Relaxed structures: Fm-3m Pt(110) on Fm-3m Na2S(110)

8 cells of Pt(110) on 3 of Na2S(110), with [001] along [1-1-2]; the film is strained by +0.8% and +0.8% in the plane and −0.7% along its normal. The learned potential PET-MAD placed the film on the substrate, for up to three pairs of terminations. DFT then relaxed up to 6 Å on each side of the interface, with the rest of the substrate held and the rest of the film rigid, and the same atoms of each slab alone.

The interface (Na48Pt72S24), relaxed in r2SCAN+rVV10:
144
Lattice="4.5791 6.4759 0 -9.1583 6.4759 0 0 0 43.2" pbc="T T F"
Na 0.003 1.747 7.196
S -2.285 3.237 7.224
Na -4.575 4.723 7.202
Na 0.004 4.723 7.202
Na -4.576 8.223 7.196
Na 0.003 8.223 7.196
S -6.864 9.713 7.224
S -2.285 9.713 7.224
Na -4.575 11.199 7.202
S 0 0.001 9.377
S -4.579 6.477 9.377
S 0 6.477 9.377
Na -2.289 1.627 9.457
Na -2.29 4.849 9.454
Na 2.289 4.849 9.454
Na -6.868 8.103 9.457
Na -2.289 8.103 9.457
Na -2.29 11.325 9.454
Na 0 1.619 11.725
S -2.29 3.238 11.725
S 2.29 3.238 11.725
Na -4.579 4.857 11.725
Na 0 4.857 11.725
Na -4.579 8.095 11.725
Na 0 8.095 11.725
S -2.29 9.714 11.725
Na -4.579 11.333 11.725
S 0 0 14.015
Na -2.29 1.619 14.015
Na -6.869 4.857 14.015
Na -2.29 4.857 14.015
Na 2.29 4.857 14.015
S -4.579 6.476 14.015
S 0 6.476 14.015
Na -6.869 8.095 14.015
Na -2.29 8.095 14.015
Na 0 1.619 16.304
S -2.29 3.238 16.304
S 2.29 3.238 16.304
Na -4.579 4.857 16.304
Na 0 4.857 16.304
Na -4.579 8.095 16.304
Na 0 8.095 16.304
S -2.29 9.714 16.304
Na -4.579 11.333 16.304
S 0 0 18.594
Na -2.29 1.619 18.594
Na -6.869 4.857 18.594
Na -2.29 4.857 18.594
Na 2.29 4.857 18.594
S -4.579 6.476 18.594
S 0 6.476 18.594
Na -6.869 8.095 18.594
Na -2.29 8.095 18.594
Na -0.069 8.081 20.734
Na -4.514 11.347 20.735
S -2.378 3.228 20.826
S -6.783 9.723 20.827
Na 0.015 1.729 20.867
Na -0.018 4.745 20.867
S -2.291 9.713 20.918
Na -4.678 4.881 21.062
Na -4.483 8.069 21.065
Na 2.616 4.877 23.017
Na 1.955 8.071 23.015
S -0.084 0.375 23.221
S 0.075 6.097 23.222
Na -2.319 4.77 23.27
Na -6.846 8.174 23.269
S -4.584 6.473 23.442
Na -1.195 8.806 23.447
Na -3.391 10.617 23.447
Pt -5.571 5.005 24.98
Pt -3.598 7.942 24.979
Pt -1.043 1.567 25.211
Pt 1.031 4.904 25.211
Pt -8.031 6.428 25.221
Pt -1.14 6.518 25.221
Pt -3.496 3.22 25.277
Pt -5.674 9.726 25.277
Pt -1.204 8.948 26.361
Pt -3.389 10.474 26.361
Pt 1.187 2.474 26.457
Pt -1.199 3.997 26.458
Pt 3.402 5.621 26.498
Pt -3.398 5.667 26.535
Pt -5.773 7.279 26.535
Pt 1.164 7.325 26.498
Pt -5.736 4.842 27.822
Pt -3.437 8.104 27.822
Pt -1.141 1.612 27.879
Pt 1.127 4.859 27.879
Pt -8.03 6.453 27.883
Pt -1.142 6.493 27.883
Pt -3.446 3.227 27.961
Pt -5.726 9.719 27.961
Pt -1.168 8.914 29.224
Pt -3.426 10.508 29.224
Pt 1.119 2.417 29.256
Pt -1.133 4.053 29.256
Pt -3.442 5.674 29.261
Pt 3.438 5.675 29.269
Pt -5.731 7.272 29.261
Pt 1.126 7.271 29.269
Pt -1.152 1.616 30.637
Pt -3.442 3.235 30.637
Pt -5.732 4.854 30.637
Pt 1.137 4.854 30.637
Pt -8.021 6.473 30.637
Pt -1.152 6.473 30.637
Pt -3.442 8.092 30.637
Pt -5.731 9.711 30.637
Pt 1.139 2.426 31.988
Pt -1.15 4.045 31.988
Pt -3.44 5.664 31.988
Pt 3.429 5.664 31.988
Pt -5.729 7.283 31.988
Pt 1.139 7.283 31.988
Pt -1.15 8.902 31.988
Pt -3.44 10.521 31.988
Pt -1.147 1.619 33.354
Pt -3.437 3.238 33.354
Pt -5.726 4.857 33.354
Pt 1.142 4.857 33.354
Pt -8.016 6.476 33.354
Pt -1.147 6.476 33.354
Pt -3.437 8.095 33.354
Pt -5.726 9.713 33.354
Pt 1.147 2.429 34.856
Pt -1.142 4.048 34.856
Pt -3.432 5.667 34.856
Pt 3.437 5.667 34.856
Pt -5.721 7.286 34.856
Pt 1.147 7.286 34.856
Pt -1.142 8.905 34.856
Pt -3.432 10.524 34.856
Pt -1.139 1.62 36.007
Pt -3.429 3.239 36.007
Pt -5.718 4.858 36.007
Pt 1.151 4.858 36.007
Pt -8.008 6.477 36.007
Pt -1.139 6.477 36.007
Pt -3.429 8.096 36.007
Pt -5.718 9.715 36.007

The strained slab of Fm-3m Pt(110) alone (Pt72), relaxed in r2SCAN+rVV10:
72
Lattice="4.5791 6.4759 0 -9.1583 6.4759 0 0 0 24" pbc="T T F"
Pt -1.145 1.612 6.655
Pt -3.434 3.232 6.655
Pt -5.723 4.85 6.655
Pt 1.144 4.851 6.655
Pt -8.014 6.469 6.655
Pt -1.145 6.469 6.655
Pt -3.434 8.088 6.655
Pt -5.723 9.707 6.655
Pt 1.143 2.422 7.797
Pt -1.147 4.04 7.797
Pt -3.437 5.659 7.798
Pt 3.432 5.659 7.796
Pt -5.727 7.278 7.797
Pt 1.142 7.279 7.797
Pt -1.147 8.897 7.798
Pt -3.437 10.516 7.797
Pt -1.153 1.611 9.299
Pt -3.443 3.23 9.299
Pt -5.733 4.849 9.299
Pt 1.136 4.849 9.299
Pt -8.023 6.468 9.299
Pt -1.154 6.468 9.299
Pt -3.443 8.087 9.299
Pt -5.733 9.706 9.299
Pt 1.134 2.42 10.626
Pt -1.156 4.039 10.626
Pt -3.446 5.658 10.627
Pt 3.423 5.658 10.626
Pt -5.735 7.277 10.626
Pt 1.134 7.277 10.626
Pt -1.156 8.896 10.626
Pt -3.446 10.514 10.626
Pt -1.157 1.61 12.007
Pt -3.446 3.229 12.007
Pt -5.736 4.848 12.007
Pt 1.133 4.848 12.007
Pt -8.025 6.467 12.007
Pt -1.157 6.467 12.007
Pt -3.446 8.086 12.007
Pt -5.736 9.705 12.007
Pt 1.135 2.42 13.358
Pt -1.155 4.039 13.358
Pt -3.444 5.658 13.358
Pt 3.425 5.658 13.358
Pt -5.734 7.277 13.358
Pt 1.135 7.277 13.358
Pt -1.155 8.896 13.358
Pt -3.444 10.515 13.358
Pt -1.152 1.612 14.724
Pt -3.441 3.231 14.724
Pt -5.731 4.85 14.724
Pt 1.138 4.85 14.724
Pt -8.02 6.469 14.724
Pt -1.152 6.469 14.724
Pt -3.441 8.088 14.724
Pt -5.731 9.707 14.724
Pt 1.143 2.423 16.226
Pt -1.147 4.042 16.226
Pt -3.436 5.661 16.226
Pt 3.433 5.661 16.226
Pt -5.726 7.28 16.226
Pt 1.143 7.28 16.226
Pt -1.147 8.899 16.226
Pt -3.436 10.518 16.226
Pt -1.143 1.614 17.377
Pt -3.433 3.233 17.377
Pt -5.723 4.852 17.377
Pt 1.146 4.852 17.377
Pt -8.012 6.471 17.377
Pt -1.143 6.471 17.377
Pt -3.433 8.09 17.377
Pt -5.723 9.709 17.377
